Relaxed structures from a DFT study of interstitial H near the interface of monoclinic HfO2(001) on amorphous SiO2

They can include metastable forms and reference structures, such as a clean host or a free molecule. Learned potentials proposed many of the starting structures, and made any amorphous part.

A periodic cell (HHf50O178Si39, net moment 1 μB), relaxed in r2SCAN:
268
Lattice="11.4649 0 0 0.1224 11.5557 0 0 0 26.6217" pbc="T T T"
O 0.519 4.087 0.045
O 10.48 1.841 0.094
O 2.869 8.653 0.079
O 7.929 8.85 0.11
O 3.439 11.325 0.084
O 1.168 6.734 0.197
O 6.134 4.173 0.291
O 2.763 2.301 0.504
O 9.634 5.302 0.535
O 0.577 9.312 0.509
O 7.442 0.263 0.614
O 5.457 7.021 0.748
Hf 5.666 11.414 0.686
Hf 3.545 6.794 0.934
Hf 9.984 9.026 0.973
Hf 0.766 2.242 1.217
Hf 7.741 4.504 1.234
Hf 9.111 0.798 1.397
Hf 4.712 3.206 1.38
Hf 2.395 10.107 1.545
Hf 0.124 5.593 1.582
O 3.592 4.912 1.732
Hf 6.818 7.998 1.68
O 1.174 0.32 1.765
O 8.297 2.701 1.799
O 5.849 9.739 1.883
O 10.619 7.362 1.995
O 5.465 1.459 2.358
O 10.121 10.701 2.392
O 0.905 3.784 2.534
O 7.743 6.175 2.464
O 3.283 8.365 2.557
O 10.802 1.76 2.736
O 8.607 8.682 2.724
O 6.285 4.036 2.814
O 1.664 6.29 2.819
O 3.851 10.981 2.765
O 3.542 2.875 3.223
O 10.331 5.135 3.246
O 8.133 0.572 3.279
O 1.247 9.754 3.28
O 5.886 7.598 3.495
Hf 0.201 0.017 3.654
Hf 7.136 2.309 3.68
Hf 2.613 4.639 3.689
Hf 9.49 6.987 3.716
Hf 4.831 9.367 3.741
Hf 3.965 1.071 4.018
Hf 1.766 7.948 4.131
Hf 8.661 10.316 4.099
Hf 10.852 3.363 4.153
Hf 6.32 5.703 4.173
O 1.926 0.813 4.387
O 8.847 3.05 4.501
O 4.316 5.423 4.455
O 6.646 10.05 4.454
O 11.221 7.592 4.554
O 5.862 1.331 5.034
O 10.54 10.567 5.046
O 1.304 3.657 5.084
O 8.226 5.941 5.123
O 3.645 8.273 5.152
O 11.138 1.483 5.339
O 4.367 10.751 5.339
O 6.594 3.8 5.376
O 2.057 6.094 5.408
O 8.943 8.404 5.379
O 3.586 2.06 5.886
O 1.363 8.967 5.95
O 8.269 11.319 5.923
O 10.497 4.357 5.985
O 5.958 6.607 6.052
Hf 1.582 1.761 6.275
Hf 6.273 10.983 6.296
Hf 8.475 4.052 6.351
Hf 3.926 6.383 6.363
Hf 10.842 8.628 6.354
Hf 9.886 0.436 6.721
Hf 5.306 2.765 6.7
Hf 3.109 9.693 6.737
Hf 0.773 5.075 6.78
Hf 7.707 7.353 6.8
O 2.124 11.476 7.025
O 8.936 2.239 7.146
O 4.344 4.547 7.099
O 6.722 9.144 7.092
O 11.269 6.835 7.197
O 10.87 10.292 7.649
O 6.194 1.066 7.674
O 1.648 3.361 7.688
O 8.582 5.645 7.78
O 4.01 7.981 7.759
O 4.783 10.552 7.93
O 0.075 1.302 7.955
O 6.995 3.634 7.987
O 2.444 5.944 8.027
O 9.349 8.201 8.052
O 8.79 0.089 8.529
O 4.262 2.464 8.509
O 2.071 9.386 8.533
O 11.196 4.733 8.678
O 6.678 7.051 8.681
Hf 7.839 1.877 8.937
Hf 3.312 4.23 8.944
Hf 5.692 8.845 8.93
Hf 1.096 11.157 8.89
Hf 10.249 6.514 9.098
Hf 4.676 0.639 9.304
Hf 0.107 2.876 9.377
Hf 7.129 5.193 9.412
Hf 2.524 7.614 9.413
Hf 9.397 9.858 9.351
O 2.689 0.335 9.667
O 7.403 9.546 9.737
O 5.085 4.962 9.803
O 0.549 7.29 9.769
O 9.576 2.434 9.853
O 11.277 10.155 10.198
O 6.527 0.858 10.335
O 1.958 3.307 10.271
O 8.963 5.362 10.413
O 4.487 7.782 10.391
O 5.125 10.261 10.516
O 0.468 1.017 10.575
O 7.264 3.308 10.557
O 2.832 5.707 10.63
O 9.706 7.896 10.763
O 4.234 1.776 11.018
O 2.146 8.778 11.147
O 8.993 10.943 11.144
O 11.178 3.705 11.307
Hf 4.773 6.002 11.528
O 6.74 6.155 11.486
Hf 2.315 1.288 11.588
Hf 9.135 3.571 11.589
Hf 7.073 10.459 11.615
Hf 0.151 8.192 11.695
Hf 1.365 4.792 11.791
Hf 3.887 9.474 11.923
Hf 10.779 11.505 11.85
Hf 5.985 2.166 11.953
Hf 8.444 7.038 12.341
O 3.036 11.154 12.291
O 7.568 8.747 12.384
O 4.937 3.986 12.502
O 1.464 6.859 12.674
O 11.057 9.789 12.698
O 9.647 1.639 12.817
O 7.26 0.578 12.906
O 2.389 3.011 12.854
O 4.023 7.609 12.997
O 7.583 3.019 13.079
O 9.324 4.917 13.09
O 5.482 10.348 13.12
O 0.722 0.659 13.174
O 10.492 7.088 13.284
O 4.874 1.413 13.521
Si 3.678 3.732 13.515
O 3.168 5.325 13.491
Si 8.251 1.648 13.659
Si 2.724 6.893 13.667
O 0.419 4.775 13.755
Si 10.434 5.629 14.011
Si 5.207 11.525 14.232
H 0.493 3.981 14.3
O 1.631 9.811 14.295
O 8.151 6.879 14.373
Si 0.878 11.287 14.484
O 3.882 3.344 15.026
O 2.337 7.416 15.143
O 3.969 10.949 15.091
O 10.827 11.03 15.058
O 8.21 1.631 15.287
O 6.179 0.126 15.42
O 8.972 9.131 15.519
O 10.363 5.284 15.597
Si 1.619 8.812 15.587
O 1.579 0.416 15.723
Si 8.262 7.675 15.753
O 11.531 8.645 15.982
Si 10.357 9.787 16
Si 6.892 1.309 16.233
Si 2.958 11.111 16.314
O 5.99 2.665 16.428
Si 4.602 3.507 16.45
O 6.796 7.838 16.389
O 4.744 5.107 16.676
O 2.443 9.611 16.738
O 9.093 6.948 16.983
Si 10.26 5.849 17.124
O 3.526 2.958 17.515
O 0.215 6.504 17.543
O 10.209 10.348 17.492
O 3.477 0.315 17.576
O 4.603 7.651 17.625
O 7.219 0.746 17.717
Si 6.106 8.279 17.766
Si 4.242 6.083 17.88
O 6.325 9.864 17.881
O 2.668 5.94 18.144
O 10 4.717 18.288
Si 3.102 1.673 18.384
O 1.521 1.669 18.697
Si 7.036 11.05 18.726
Si 1.248 6.344 18.776
Si 10.065 10.576 19.07
O 5.075 5.563 19.165
O 6.691 7.642 19.153
O 8.471 10.655 19.395
O 10.743 0.364 19.461
O 1.37 7.715 19.603
O 3.996 1.733 19.712
Si 10.732 4.383 19.735
O 0.678 5.183 19.746
Si 0.399 1.453 19.853
O 10.775 9.361 19.882
O 5.945 11.356 19.876
O 11.043 2.829 19.985
Si 6.181 6.373 20.016
O 7.435 5.428 20.335
O 1.837 10.13 20.447
Si 0.754 8.912 20.476
Si 4.838 0.775 20.698
O 9.837 4.846 21.003
O 1.195 1 21.212
O 5.447 6.774 21.417
O 5.873 1.69 21.523
Si 8.354 5.004 21.596
Si 2.209 11.235 21.592
O 3.814 11.544 21.57
O 5.227 4.166 21.969
O 0.563 8.472 22.029
O 7.762 3.588 22.184
Si 6.259 2.986 22.383
Si 5.026 5.677 22.532
O 8.302 6.194 22.718
O 1.718 10.598 23.022
O 3.534 5.812 23.076
Si 0.741 9.323 23.396
O 5.988 5.828 23.826
O 6.053 2.475 23.914
O 10.765 9.806 23.927
Si 7.375 6.602 24.005
O 10.118 0.696 24.317
O 7.089 8.164 24.265
O 11.236 2.981 24.406
O 1.688 4.706 24.355
Si 3.206 5.185 24.546
O 8.269 10.404 24.488
O 3.519 1.432 24.582
O 1.32 8.394 24.586
O 10.677 5.491 24.753
Si 9.799 10.758 24.789
Si 4.792 2.435 24.902
O 4.12 3.894 24.924
Si 0.316 4.361 25.059
Si 11.081 1.607 25.196
O 8.114 6.021 25.334
Si 7.259 9.418 25.297
O 1.114 1.057 25.657
O 3.452 6.243 25.684
O 5.929 10.209 25.715
Si 9.666 6.213 25.782
Si 2.745 1.093 25.971
O 10.123 7.724 25.998
Si 1.369 8.219 26.187
O 5.2 1.837 26.372
O 9.968 10.763 26.407

A periodic cell (HHf50O178Si39, charge -1), relaxed in r2SCAN:
268
Lattice="11.4649 0 0 0.1224 11.5557 0 0 0 26.6217" pbc="T T T"
O 0.512 4.112 0.031
O 10.465 1.874 0.074
O 2.859 8.668 0.072
O 7.917 8.896 0.109
O 3.424 11.34 0.071
O 1.153 6.753 0.191
O 6.098 4.187 0.264
O 2.741 2.317 0.483
O 0.567 9.339 0.486
O 7.431 0.299 0.599
O 9.647 5.315 0.559
Hf 5.654 11.452 0.678
O 5.438 7.039 0.756
Hf 3.524 6.812 0.948
Hf 9.972 9.062 0.963
Hf 0.749 2.273 1.205
Hf 7.707 4.547 1.201
Hf 9.096 0.843 1.386
Hf 4.692 3.223 1.362
Hf 2.387 10.132 1.537
Hf 0.12 5.618 1.582
O 1.166 0.352 1.748
O 3.577 4.925 1.721
Hf 6.803 8.033 1.67
O 8.283 2.749 1.771
O 5.828 9.77 1.86
O 10.619 7.401 1.978
O 5.454 1.486 2.333
O 7.733 6.21 2.439
O 10.109 10.741 2.37
O 0.9 3.81 2.526
O 3.279 8.4 2.55
O 10.79 1.796 2.715
O 8.598 8.722 2.69
O 6.271 4.074 2.79
O 1.677 6.322 2.8
O 3.84 11.015 2.754
O 3.537 2.902 3.216
O 10.335 5.176 3.237
O 8.131 0.625 3.265
O 1.232 9.785 3.255
O 5.89 7.642 3.491
Hf 0.199 0.057 3.637
Hf 7.135 2.361 3.672
Hf 2.61 4.667 3.687
Hf 9.483 7.029 3.693
Hf 4.825 9.407 3.738
Hf 3.965 1.101 4.016
Hf 10.847 3.405 4.149
Hf 1.766 7.982 4.124
Hf 8.651 10.356 4.079
Hf 6.308 5.737 4.161
O 1.925 0.847 4.373
O 4.309 5.455 4.437
O 6.638 10.112 4.419
O 8.843 3.1 4.484
O 11.219 7.619 4.535
O 5.862 1.377 5.01
O 10.538 10.606 5.016
O 1.305 3.692 5.081
O 8.216 5.989 5.096
O 3.646 8.305 5.143
O 11.14 1.524 5.308
O 8.928 8.453 5.308
O 4.361 10.784 5.329
O 6.595 3.842 5.36
O 2.057 6.137 5.393
O 3.592 2.088 5.888
O 10.493 4.441 5.944
O 1.363 9.023 5.91
O 8.274 11.347 5.915
O 5.945 6.628 6.033
Hf 1.586 1.791 6.263
Hf 8.469 4.127 6.347
Hf 10.83 8.702 6.304
Hf 6.267 11.022 6.288
Hf 3.919 6.416 6.366
Hf 9.889 0.489 6.708
Hf 5.32 2.802 6.705
Hf 3.106 9.707 6.743
Hf 0.77 5.126 6.775
Hf 7.689 7.415 6.763
O 6.679 9.175 7.044
O 2.124 11.494 6.999
O 8.976 2.317 7.117
O 4.353 4.578 7.091
O 11.333 6.937 7.201
O 6.226 1.107 7.639
O 10.889 10.348 7.609
O 1.658 3.405 7.682
O 4.003 8.007 7.747
O 8.581 5.724 7.755
O 0.101 1.365 7.906
O 9.335 8.288 7.909
O 4.779 10.589 7.917
O 7.01 3.701 7.978
O 2.451 5.963 8.023
O 8.855 0.184 8.524
O 4.296 2.493 8.528
O 2.028 9.369 8.526
O 11.15 4.772 8.588
O 6.675 7.114 8.652
Hf 7.895 1.953 8.907
Hf 3.345 4.268 8.95
Hf 5.65 8.875 8.934
Hf 1.097 11.187 8.851
Hf 10.238 6.627 9.01
Hf 4.73 0.662 9.312
Hf 0.183 2.965 9.322
Hf 9.378 9.879 9.335
Hf 7.098 5.307 9.458
Hf 2.495 7.6 9.471
O 2.713 0.349 9.619
O 7.379 9.624 9.662
O 5.094 4.972 9.806
O 9.655 2.482 9.893
O 0.546 7.115 9.914
O 6.631 0.93 10.235
O 11.262 10.242 10.167
O 2.029 3.268 10.271
O 9.008 5.488 10.404
O 4.458 7.788 10.381
O 0.483 1.113 10.473
O 7.361 3.379 10.531
O 9.737 8.081 10.467
O 5.119 10.277 10.513
O 2.842 5.637 10.644
O 4.349 1.659 11.083
O 11.263 3.94 11.22
O 2.126 8.736 11.154
O 8.977 10.941 11.189
Hf 2.333 1.22 11.534
Hf 9.206 3.76 11.497
O 6.725 6.125 11.475
Hf 4.75 5.937 11.636
Hf 11.53 8.396 11.626
Hf 7.035 10.434 11.607
Hf 10.597 0.245 11.737
Hf 6.183 2.218 11.885
Hf 1.552 4.604 11.946
Hf 3.888 9.425 11.952
O 2.978 11.096 12.247
O 7.531 8.733 12.368
O 5.053 3.971 12.492
O 1.261 6.647 12.643
Hf 8.54 7.079 12.566
O 11.393 10.195 12.647
O 9.605 1.733 12.784
O 2.573 2.914 12.785
O 6.734 0.544 12.867
O 3.9 7.553 12.947
O 10.31 7.723 12.98
O 0.72 0.785 13.071
O 7.712 3.186 13.088
O 9.696 5.061 13.096
O 5.399 10.269 13.134
O 3.171 5.255 13.303
Si 4 3.226 13.533
O 4.873 1.788 13.591
Si 2.602 6.758 13.583
O 0.452 4.026 13.877
Si 5.35 0.139 14.027
Si 8.842 2.475 14.07
O 1.691 9.511 14.07
Si 0.767 10.975 14.062
H 0.952 3.342 14.344
Si 10.304 4.236 14.371
O 8.116 6.809 14.487
O 10.791 10.809 14.912
O 4.081 11.402 14.866
O 3.782 3.524 15.082
O 2.313 7.222 15.105
O 1.47 0.102 15.392
O 6.314 0.203 15.353
O 8.252 1.864 15.451
Si 1.794 8.721 15.495
O 9.16 8.897 15.792
O 10.484 4.77 15.875
Si 8.357 7.496 15.908
Si 3 11.153 15.989
Si 10.516 9.724 16.064
Si 6.897 1.384 16.247
O 0.326 8.7 16.17
O 5.908 2.677 16.433
O 2.853 9.557 16.388
Si 4.539 3.546 16.497
O 6.911 7.731 16.57
O 4.786 5.114 16.803
O 9.128 6.59 17.035
Si 10.326 5.559 17.275
O 3.277 0.358 17.366
O 10.371 10.486 17.48
O 3.461 2.99 17.559
O 0.25 6.31 17.622
O 7.184 0.797 17.735
O 4.646 7.66 17.72
Si 6.144 8.297 17.846
O 6.344 9.891 17.847
Si 4.298 6.096 17.993
Si 3.026 1.63 18.307
O 2.734 5.917 18.296
O 10.055 4.558 18.542
O 1.472 1.698 18.746
Si 7.07 11.06 18.701
Si 1.282 6.286 18.864
Si 10.125 10.626 19.053
O 5.166 5.616 19.274
O 6.709 7.762 19.289
O 8.521 10.657 19.319
O 10.737 0.407 19.582
O 3.975 1.546 19.601
O 1.357 7.711 19.598
O 0.738 5.186 19.926
O 10.808 9.391 19.863
O 6.032 11.31 19.918
Si 0.44 1.445 19.969
Si 10.814 4.35 19.981
Si 6.249 6.458 20.119
O 11.147 2.819 20.301
O 7.531 5.54 20.428
Si 0.767 8.913 20.47
O 1.891 10.094 20.463
Si 4.863 0.727 20.655
O 9.896 4.857 21.215
O 1.291 0.951 21.273
O 5.832 1.757 21.432
O 5.506 6.835 21.523
Si 2.292 11.178 21.617
O 3.894 11.49 21.594
Si 8.379 5.03 21.704
O 5.21 4.218 21.972
O 0.549 8.475 22.023
O 7.732 3.604 22.204
Si 6.221 3.008 22.35
Si 5.024 5.71 22.58
O 8.297 6.182 22.86
O 1.795 10.538 23.044
O 3.521 5.862 23.087
Si 0.756 9.31 23.393
O 5.993 2.459 23.865
O 5.955 5.804 23.906
O 10.797 9.844 23.922
Si 7.328 6.596 24.105
O 10.094 0.723 24.299
O 1.64 4.78 24.335
O 7.04 8.162 24.314
O 11.24 2.998 24.389
Si 3.171 5.213 24.543
O 8.278 10.389 24.455
O 3.478 1.431 24.562
O 1.302 8.361 24.579
O 10.611 5.488 24.757
Si 9.8 10.775 24.77
Si 4.746 2.441 24.87
O 4.061 3.894 24.882
Si 0.285 4.388 25.049
Si 11.066 1.626 25.18
Si 7.248 9.45 25.296
O 8.057 6.035 25.456
O 1.088 1.058 25.641
O 3.44 6.241 25.701
O 5.927 10.261 25.693
Si 9.643 6.229 25.814
Si 2.717 1.1 25.959
O 10.094 7.744 25.989
Si 1.36 8.233 26.183
O 5.169 1.856 26.341
O 9.958 10.791 26.386

A periodic cell (HHf50O178Si39, charge +1), relaxed in HSE06:
268
Lattice="11.4649 0 0 0.1224 11.5557 0 0 0 26.6217" pbc="T T T"
O 0.526 4.082 0.042
O 10.481 1.838 0.094
O 2.876 8.645 0.077
O 7.934 8.851 0.105
O 3.439 11.32 0.094
O 1.197 6.727 0.221
O 6.113 4.149 0.299
O 2.764 2.295 0.502
O 9.632 5.282 0.545
O 0.583 9.297 0.503
O 7.447 0.269 0.604
Hf 5.681 11.412 0.647
O 5.467 7.018 0.729
Hf 3.558 6.782 0.896
Hf 9.987 9.019 0.96
Hf 0.767 2.236 1.21
Hf 7.72 4.501 1.228
Hf 9.108 0.805 1.395
Hf 4.689 3.192 1.373
Hf 2.389 10.097 1.543
Hf 0.115 5.586 1.58
Hf 6.807 8.01 1.667
O 1.175 0.317 1.776
O 8.283 2.701 1.806
O 3.587 4.918 1.75
O 5.823 9.743 1.874
O 10.614 7.358 2.001
O 5.444 1.458 2.354
O 10.104 10.702 2.39
O 0.885 3.777 2.537
O 7.723 6.176 2.455
O 3.26 8.353 2.557
O 10.799 1.753 2.732
O 8.598 8.679 2.711
O 6.277 4.034 2.817
O 1.63 6.267 2.849
O 3.82 10.963 2.795
O 3.511 2.858 3.214
O 10.309 5.125 3.236
O 8.118 0.57 3.273
O 1.222 9.741 3.263
O 5.862 7.589 3.476
Hf 0.192 0.004 3.638
Hf 7.117 2.301 3.669
Hf 2.598 4.627 3.684
Hf 9.473 6.975 3.694
Hf 4.808 9.354 3.735
Hf 3.942 1.062 4.017
Hf 10.831 3.361 4.144
Hf 1.743 7.938 4.118
Hf 8.638 10.312 4.083
Hf 6.291 5.7 4.159
O 1.907 0.8 4.41
O 8.827 3.047 4.506
O 4.296 5.399 4.479
O 6.627 10.04 4.455
O 11.198 7.577 4.563
O 5.832 1.328 5.03
O 10.514 10.563 5.04
O 1.277 3.65 5.1
O 8.188 5.942 5.113
O 3.614 8.261 5.154
O 11.124 1.478 5.336
O 6.575 3.791 5.382
O 2.043 6.085 5.425
O 8.92 8.398 5.358
O 4.352 10.73 5.351
O 3.565 2.064 5.891
O 1.336 8.987 5.917
O 8.252 11.317 5.918
O 10.471 4.391 5.957
O 5.929 6.613 6.039
Hf 1.566 1.753 6.27
Hf 8.454 4.07 6.329
Hf 10.822 8.647 6.316
Hf 6.255 10.979 6.282
Hf 3.906 6.37 6.364
Hf 9.869 0.444 6.697
Hf 5.284 2.764 6.702
Hf 3.077 9.671 6.731
Hf 0.749 5.072 6.77
Hf 7.67 7.366 6.77
O 2.102 11.462 7.04
O 8.934 2.255 7.139
O 4.334 4.546 7.143
O 6.693 9.145 7.109
O 11.287 6.868 7.219
O 10.842 10.307 7.637
O 6.174 1.069 7.659
O 1.616 3.369 7.719
O 8.541 5.671 7.767
O 3.967 7.975 7.761
O 4.755 10.534 7.936
O 0.066 1.317 7.955
O 6.982 3.642 7.994
O 9.329 8.217 8.005
O 2.42 5.927 8.051
O 8.787 0.108 8.522
O 4.234 2.438 8.527
O 1.981 9.321 8.512
O 11.116 4.72 8.62
O 6.626 7.044 8.667
Hf 7.867 1.893 8.897
Hf 5.634 8.819 8.928
Hf 1.056 11.135 8.86
Hf 3.281 4.208 8.96
Hf 10.21 6.527 9.008
Hf 4.668 0.611 9.28
Hf 9.348 9.86 9.328
Hf 0.11 2.908 9.372
Hf 7.044 5.219 9.415
Hf 2.463 7.571 9.428
O 2.667 0.281 9.665
O 7.371 9.511 9.754
O 9.591 2.489 9.88
O 5.043 4.905 9.859
O 0.492 7.119 9.908
O 11.224 10.147 10.191
O 6.547 0.857 10.258
O 1.95 3.228 10.329
O 8.904 5.458 10.423
O 4.384 7.739 10.383
O 0.424 1.015 10.55
O 7.294 3.32 10.545
O 5.12 10.223 10.518
O 2.78 5.596 10.661
O 9.645 7.954 10.663
O 4.267 1.662 11.056
O 2.087 8.817 11.12
O 8.942 10.941 11.144
O 11.192 3.925 11.305
Hf 2.283 1.216 11.524
O 6.657 6.148 11.49
Hf 9.153 3.638 11.608
Hf 4.668 5.916 11.627
Hf 7.052 10.411 11.621
Hf 0.112 8.268 11.681
Hf 6.083 2.195 11.796
Hf 10.729 11.535 11.829
Hf 3.833 9.456 11.897
Hf 1.491 4.64 12.006
Hf 8.468 7.025 12.131
O 2.999 11.136 12.318
O 7.534 8.703 12.436
O 4.956 3.868 12.512
O 1.411 6.837 12.586
O 11.015 9.845 12.7
O 9.605 1.667 12.786
O 7.173 0.654 12.868
O 2.455 2.926 12.855
O 7.57 3.051 13.049
O 10.447 7.077 13.011
O 3.967 7.664 12.986
O 0.681 0.658 13.146
O 9.149 5.032 13.061
O 5.436 10.484 13.078
O 3.182 5.35 13.319
Si 3.93 3.106 13.545
O 4.727 1.59 13.57
Si 8.214 1.683 13.637
Si 2.673 6.868 13.6
O 0.191 4.895 13.752
Si 10.126 5.823 14.122
Si 5.011 0.047 14.215
O 1.592 9.808 14.273
H 0.374 4.377 14.542
Si 0.835 11.279 14.457
O 8.705 6.814 14.603
O 3.804 3.427 15.08
O 2.276 7.4 15.073
O 3.907 11.038 15.052
O 10.796 11.03 15.051
O 8.189 1.656 15.256
O 6.119 0.242 15.357
Si 1.618 8.802 15.558
O 1.521 0.404 15.708
O 10.377 5.252 15.681
O 8.998 9.178 15.77
Si 8.489 7.648 15.978
O 11.544 8.664 16.016
Si 10.419 9.851 16.101
Si 6.878 1.363 16.219
Si 2.91 11.127 16.301
O 5.981 2.712 16.404
O 6.957 7.678 16.449
Si 4.583 3.542 16.483
O 4.756 5.127 16.695
O 2.478 9.598 16.683
Si 10.399 5.781 17.222
O 9.298 6.965 17.216
O 3.443 0.326 17.549
O 0.397 6.382 17.544
O 3.552 2.963 17.568
O 4.715 7.652 17.629
O 10.422 10.49 17.56
O 7.21 0.752 17.671
Si 6.226 8.241 17.78
O 6.464 9.829 17.812
Si 4.344 6.096 17.927
O 2.803 5.961 18.31
Si 3.122 1.663 18.413
O 10.134 4.672 18.397
Si 7.096 11.041 18.685
O 1.556 1.665 18.766
Si 1.348 6.344 18.849
O 5.248 5.551 19.143
Si 10.148 10.65 19.133
O 6.777 7.673 19.205
O 8.539 10.705 19.348
O 10.776 0.43 19.618
O 1.384 7.765 19.585
O 4.051 1.669 19.711
O 5.995 11.308 19.832
Si 10.844 4.399 19.865
O 0.761 5.24 19.869
O 10.815 9.413 19.934
Si 0.485 1.472 19.973
Si 6.288 6.381 20.046
O 11.19 2.867 20.156
O 7.544 5.451 20.38
Si 0.795 8.936 20.499
O 1.894 10.136 20.479
Si 4.914 0.726 20.689
O 9.914 4.849 21.106
O 1.317 0.994 21.294
O 5.494 6.747 21.418
O 5.958 1.661 21.482
Si 2.307 11.207 21.637
O 3.915 11.495 21.589
Si 8.417 4.993 21.656
O 5.271 4.137 21.948
O 0.607 8.47 22.041
O 7.799 3.575 22.209
Si 6.299 2.956 22.367
Si 5.056 5.642 22.518
O 8.336 6.173 22.781
O 3.557 5.772 23.044
O 1.809 10.555 23.056
Si 0.791 9.31 23.409
O 5.997 5.8 23.824
O 6.04 2.432 23.886
O 10.826 9.824 23.934
Si 7.374 6.58 24.032
O 10.121 0.695 24.322
O 1.683 4.716 24.343
O 7.086 8.14 24.277
O 11.251 2.972 24.406
Si 3.211 5.165 24.514
O 8.306 10.364 24.465
O 3.507 1.407 24.578
O 1.33 8.358 24.595
O 10.665 5.47 24.765
Si 9.825 10.748 24.78
Si 4.783 2.411 24.876
O 4.11 3.865 24.894
Si 0.32 4.354 25.055
Si 11.084 1.604 25.198
Si 7.279 9.406 25.282
O 8.098 6.008 25.375
O 1.113 1.061 25.679
O 3.464 6.213 25.661
O 5.956 10.21 25.69
Si 9.659 6.19 25.794
Si 2.748 1.084 25.974
O 10.124 7.696 26.014
Si 1.378 8.203 26.192
O 5.184 1.823 26.355
O 9.974 10.752 26.4
